Relaxed structures: I-42d CuAlS2(110) on Fd-3m Si(100)

3 cells of CuAlS2(110) on 8 of Si(100), with [001] along [010]; the film is strained by +4.0% and −3.0% in the plane and −1.1% along its normal. The learned potential PET-MAD placed the film on the substrate, for up to three pairs of terminations. DFT then relaxed up to 6 Å on each side of the interface, with the rest of the substrate held and the rest of the film rigid, and the same atoms of each slab alone.

The interface (30 Al, 30 Cu, 16 H, 60 S and 136 Si atoms), relaxed in r2SCAN+rVV10:
272
Lattice="-7.6806 7.6806 0 -3.8403 -11.5209 0 0 0 56" pbc="T T F"
H -5.758 -6.021 7.074
H -9.598 -2.181 7.074
H -5.758 -2.181 7.074
H -1.917 -2.181 7.074
H -9.598 1.66 7.074
H -5.758 1.66 7.074
H -1.917 1.659 7.074
H -5.758 5.5 7.074
H -5.766 -7.83 8.224
H -9.606 -3.99 8.224
H -5.766 -3.99 8.224
H -1.926 -3.99 8.224
H -9.606 -0.15 8.224
H -5.766 -0.15 8.224
H -1.926 -0.15 8.224
H -5.766 3.691 8.224
Si -5.761 -9.298 8.447
Si -9.601 -5.457 8.447
Si -5.761 -5.457 8.447
Si -1.92 -5.457 8.447
Si -9.601 -1.617 8.447
Si -5.761 -1.617 8.447
Si -1.92 -1.617 8.447
Si -5.761 2.223 8.447
Si -3.842 -9.625 9.739
Si -7.682 -5.785 9.739
Si -3.842 -5.785 9.739
Si -7.682 -1.945 9.739
Si -3.842 -1.945 9.739
Si -7.682 1.895 9.739
Si -3.842 1.896 9.739
Si -7.682 5.736 9.739
Si -3.84 -7.703 11.095
Si -7.68 -3.863 11.095
Si -3.84 -3.863 11.095
Si -7.68 -0.022 11.095
Si -3.84 -0.022 11.095
Si -7.68 3.818 11.095
Si -3.84 3.818 11.095
Si -7.68 7.658 11.095
Si -5.761 -7.679 12.451
Si -9.601 -3.838 12.451
Si -5.761 -3.838 12.451
Si -1.921 -3.838 12.451
Si -9.601 0.002 12.451
Si -5.761 0.002 12.451
Si -1.92 0.002 12.451
Si -5.761 3.842 12.451
Si -5.76 -5.76 13.806
Si -1.92 -5.76 13.806
Si -9.601 -1.92 13.806
Si -5.76 -1.92 13.806
Si -1.92 -1.92 13.806
Si -5.76 1.92 13.806
Si -1.92 1.92 13.806
Si -5.76 5.76 13.806
Si -3.84 -9.601 15.163
Si -7.681 -5.76 15.163
Si -3.84 -5.76 15.163
Si -7.681 -1.92 15.163
Si -3.84 -1.92 15.163
Si -7.681 1.92 15.163
Si -3.84 1.92 15.163
Si -7.681 5.76 15.163
Si -3.84 -7.681 16.521
Si -7.681 -3.84 16.521
Si -3.84 -3.84 16.521
Si -7.681 0 16.521
Si -3.84 0 16.521
Si 0 0 16.521
Si -7.681 3.84 16.521
Si -3.84 3.84 16.521
Si -5.76 -7.681 17.879
Si -9.601 -3.84 17.879
Si -5.76 -3.84 17.879
Si -1.92 -3.84 17.879
Si -9.601 0 17.879
Si -5.76 0 17.879
Si -1.92 0 17.879
Si -5.76 3.84 17.879
Si -5.76 -5.76 19.237
Si -1.92 -5.76 19.237
Si -9.601 -1.92 19.237
Si -5.76 -1.92 19.237
Si -1.92 -1.92 19.237
Si -5.76 1.92 19.237
Si -1.92 1.92 19.237
Si -5.76 5.76 19.237
Si -3.84 -9.601 20.595
Si -7.681 -5.76 20.595
Si -3.84 -5.76 20.595
Si -7.681 -1.92 20.595
Si -3.84 -1.92 20.595
Si -7.681 1.92 20.595
Si -3.84 1.92 20.595
Si -7.681 5.76 20.595
Si -3.84 -7.681 21.952
Si -7.681 -3.84 21.952
Si -3.84 -3.84 21.952
Si -7.681 0 21.952
Si -3.84 0 21.952
Si 0 0 21.952
Si -7.681 3.84 21.952
Si -3.84 3.84 21.952
Si -5.76 -7.681 23.31
Si -9.601 -3.84 23.31
Si -5.76 -3.84 23.31
Si -1.92 -3.84 23.31
Si -9.601 0 23.31
Si -5.76 0 23.31
Si -1.92 0 23.31
Si -5.76 3.84 23.31
Si -5.76 -5.76 24.668
Si -1.92 -5.76 24.668
Si -9.601 -1.92 24.668
Si -5.76 -1.92 24.668
Si -1.92 -1.92 24.668
Si -5.76 1.92 24.668
Si -1.92 1.92 24.668
Si -5.76 5.76 24.668
Si -3.841 -9.595 25.943
Si -7.686 -5.797 25.949
Si -3.826 -1.932 25.986
Si -7.671 1.947 26.018
Si -3.837 -5.731 26.085
Si -7.68 -1.882 26.057
Si -3.853 1.879 26.077
Si -7.693 5.733 26.097
Si -3.845 -11.44 27.329
Si -3.86 -7.749 27.329
Si -7.7 -3.909 27.268
Si -3.782 -3.742 27.447
Si -3.857 -0.112 27.42
Si -7.668 0.091 27.425
Si -3.876 3.873 27.36
Si -7.719 3.769 27.511
Si -5.81 -3.848 28.626
Si -9.579 -3.745 28.641
Si -5.788 -7.697 28.689
Si -9.646 -0.022 28.696
Si -1.89 -0.012 28.719
Si -5.724 3.772 28.815
Si -5.753 -0.053 28.864
Si -1.929 -3.81 29.014
Si -6.315 5.839 29.832
Si -5.236 -5.761 29.884
Si -6.712 -2.049 29.913
Si -2.795 -5.867 30.035
Si -9.133 -1.907 30.027
Si -2.516 1.928 29.97
Si -1.075 -1.797 30.09
Si -5.053 1.867 30.121
S -5.061 -9.621 31.814
S -8.876 -5.506 31.887
Al -6.471 -5.161 31.863
Cu -10.383 -1.414 31.863
S -7.735 3.598 31.902
S -2.328 -6.749 32.01
S -6.313 -2.877 31.975
Al -1.539 -0.394 32.038
Al -6.684 1.711 31.972
S -3.786 -0.417 32.09
Cu -4.232 -2.543 32.545
Cu -5.589 3.908 32.527
Cu -5.813 -8.468 33.65
S -5.671 -6.146 33.767
Al -3.417 -5.874 33.761
Al -9.806 -4.513 33.792
S -9.507 -2.275 33.822
Cu -7.238 -1.946 33.823
S -6.832 0.323 33.761
S -2.996 -3.658 33.946
S -0.481 -1.046 33.928
Al -4.593 0.511 33.948
S -4.267 2.786 33.918
Cu -8.394 4.36 33.897
S -2.429 -6.794 35.615
S -8.815 -5.48 35.608
S -4.969 -9.287 35.666
Cu -6.529 -5.206 35.68
S -6.261 -2.914 35.684
Al -4.013 -2.658 35.699
Al -10.402 -1.35 35.68
S -3.649 -0.429 35.745
Cu -1.403 -0.019 35.736
Cu -7.827 1.171 35.663
Al -5.261 3.797 35.7
S -7.485 3.436 35.755
Al -5.914 -8.387 37.533
Cu -3.33 -5.847 37.536
Cu -9.73 -4.567 37.536
S -3.033 -3.578 37.507
S -9.433 -2.298 37.507
Al -7.194 -1.986 37.533
Cu -4.61 0.553 37.536
S -4.313 2.822 37.507
Al -8.474 4.414 37.533
S -5.601 -6.148 37.56
S -0.481 -1.027 37.56
S -6.881 0.253 37.56
S -4.962 -9.349 39.353
S -2.393 -6.78 39.406
S -8.794 -5.5 39.406
Al -6.555 -5.188 39.379
S -6.243 -2.949 39.353
Cu -3.974 -2.649 39.376
Cu -10.374 -1.369 39.376
S -3.673 -0.379 39.406
Al -1.434 -0.068 39.379
Al -7.835 1.212 39.379
S -7.523 3.452 39.353
Cu -5.254 3.751 39.376
Cu -5.89 -8.407 41.226
S -5.593 -6.138 41.197
Al -3.353 -5.827 41.224
Al -9.754 -4.546 41.224
Cu -7.17 -2.007 41.226
S -0.472 -1.018 41.197
S -6.873 0.262 41.197
Al -4.634 0.574 41.224
Cu -8.45 4.394 41.226
S -3.041 -3.587 41.25
S -9.441 -2.307 41.25
S -4.321 2.813 41.25
S -2.402 -6.789 43.043
S -8.803 -5.509 43.043
S -3.682 -0.389 43.043
S -4.954 -9.34 43.096
Cu -6.534 -5.21 43.067
S -6.234 -2.939 43.096
Al -3.994 -2.628 43.07
Al -10.395 -1.348 43.07
Cu -1.414 -0.089 43.067
Cu -7.814 1.191 43.067
S -7.514 3.461 43.096
Al -5.275 3.773 43.07
Al -5.881 -8.391 44.926
S -5.61 -6.149 44.914
S -3.007 -3.586 44.889
S -9.407 -2.306 44.889
Al -7.162 -1.991 44.926
S -0.489 -1.029 44.914
S -6.89 0.251 44.914
S -4.287 2.815 44.889
Al -8.442 4.41 44.926
Cu -3.334 -5.86 44.983
Cu -9.734 -4.58 44.983
Cu -4.614 0.541 44.983
S -4.883 -9.39 46.694
S -6.163 -2.989 46.694
S -7.443 3.411 46.694
S -2.401 -6.894 46.8
S -8.801 -5.614 46.8
Al -6.587 -5.213 46.763
S -3.681 -0.494 46.8
Al -1.466 -0.092 46.763
Al -7.867 1.188 46.763
Cu -3.812 -2.91 46.95
Cu -10.213 -1.63 46.95
Cu -5.092 3.49 46.95
Cu -6.207 -8.204 48.007
Al -3.574 -5.413 47.994
Al -9.975 -4.133 47.994
Cu -1.087 -3.084 48.007
Cu -7.487 -1.804 48.007
Al -4.854 0.987 47.994
S -5.601 -6.096 48.56
S -0.481 -0.976 48.56
S -6.881 0.304 48.56
S -3.001 -3.585 48.951
S -9.402 -2.305 48.951
S -4.281 2.815 48.951

The strained slab of I-42d CuAlS2(110) alone (30 Al, 30 Cu and 60 S atoms), relaxed in r2SCAN+rVV10:
120
Lattice="-7.6806 7.6806 0 -3.8403 -11.5209 0 0 0 30.72" pbc="T T F"
S -4.932 -9.333 6.692
S -6.212 -2.932 6.692
S -7.492 3.468 6.692
S -2.402 -6.742 7.083
S -8.802 -5.462 7.084
S -3.682 -0.342 7.084
Cu -3.002 -8.86 7.618
Al -6.768 -4.776 7.641
Cu -4.282 -2.46 7.618
Al -1.647 0.343 7.641
Al -8.048 1.624 7.641
Cu -5.562 3.941 7.618
Cu -5.738 -8.65 8.699
Cu -7.018 -2.249 8.699
Cu -8.298 4.151 8.699
S -5.595 -6.254 8.852
Al -3.376 -5.86 8.887
Al -9.776 -4.58 8.888
S -0.475 -1.133 8.852
S -6.875 0.147 8.852
Al -4.656 0.54 8.887
S -2.966 -3.633 8.96
S -9.367 -2.353 8.96
S -4.246 2.768 8.96
S -2.412 -6.797 10.737
S -8.812 -5.516 10.737
Cu -6.53 -5.234 10.687
Al -3.962 -2.638 10.735
Al -10.362 -1.358 10.736
S -3.692 -0.396 10.737
Cu -1.41 -0.113 10.687
Cu -7.811 1.167 10.687
Al -5.242 3.762 10.736
S -4.927 -9.348 10.765
S -6.207 -2.947 10.765
S -7.488 3.453 10.765
Al -5.91 -8.394 12.59
S -5.598 -6.155 12.617
Cu -3.326 -5.854 12.592
Cu -9.727 -4.574 12.592
S -3.029 -3.585 12.564
S -9.43 -2.305 12.564
Al -7.191 -1.993 12.59
S -0.477 -1.034 12.617
S -6.878 0.246 12.617
Cu -4.607 0.546 12.592
S -4.309 2.815 12.564
Al -8.471 4.407 12.59
S -4.959 -9.356 14.41
Al -6.551 -5.195 14.436
S -6.239 -2.956 14.41
Cu -3.971 -2.656 14.433
Cu -10.371 -1.376 14.433
Al -1.431 -0.075 14.436
Al -7.832 1.205 14.436
S -7.519 3.445 14.41
Cu -5.251 3.744 14.433
S -2.39 -6.787 14.463
S -8.791 -5.507 14.463
S -3.67 -0.386 14.463
Cu -5.887 -8.415 16.283
S -5.59 -6.146 16.254
Al -3.35 -5.834 16.28
Al -9.751 -4.553 16.28
S -3.038 -3.595 16.307
S -9.438 -2.314 16.307
Cu -7.167 -2.014 16.283
S -0.469 -1.025 16.254
S -6.87 0.255 16.254
Al -4.63 0.567 16.28
S -4.318 2.806 16.307
Cu -8.447 4.386 16.283
S -2.399 -6.796 18.1
S -8.8 -5.516 18.1
Cu -6.531 -5.217 18.124
Al -3.991 -2.635 18.127
Al -10.392 -1.355 18.127
S -3.679 -0.396 18.1
Cu -1.411 -0.096 18.124
Cu -7.811 1.184 18.124
Al -5.271 3.765 18.127
S -4.95 -9.347 18.153
S -6.23 -2.947 18.153
S -7.511 3.454 18.153
S -3.004 -3.593 19.946
S -9.404 -2.313 19.946
S -4.284 2.808 19.946
Al -5.878 -8.398 19.983
S -5.606 -6.156 19.971
Cu -3.33 -5.867 20.04
Cu -9.731 -4.587 20.04
Al -7.158 -1.998 19.983
S -0.486 -1.036 19.971
S -6.887 0.244 19.971
Cu -4.611 0.534 20.04
Al -8.438 4.403 19.983
S -4.879 -9.397 21.751
Al -6.584 -5.22 21.82
S -6.16 -2.996 21.751
Al -1.463 -0.099 21.82
Al -7.864 1.181 21.82
S -7.44 3.404 21.751
S -2.397 -6.901 21.857
S -8.798 -5.621 21.857
S -3.677 -0.501 21.857
Cu -3.809 -2.917 22.007
Cu -10.21 -1.637 22.007
Cu -5.089 3.483 22.007
Cu -6.204 -8.211 23.064
Al -3.571 -5.42 23.051
Al -9.971 -4.14 23.051
Cu -1.084 -3.091 23.064
Cu -7.484 -1.811 23.064
Al -4.851 0.98 23.051
S -5.598 -6.103 23.617
S -0.478 -0.983 23.617
S -6.878 0.297 23.617
S -2.998 -3.592 24.008
S -9.399 -2.312 24.008
S -4.278 2.808 24.008
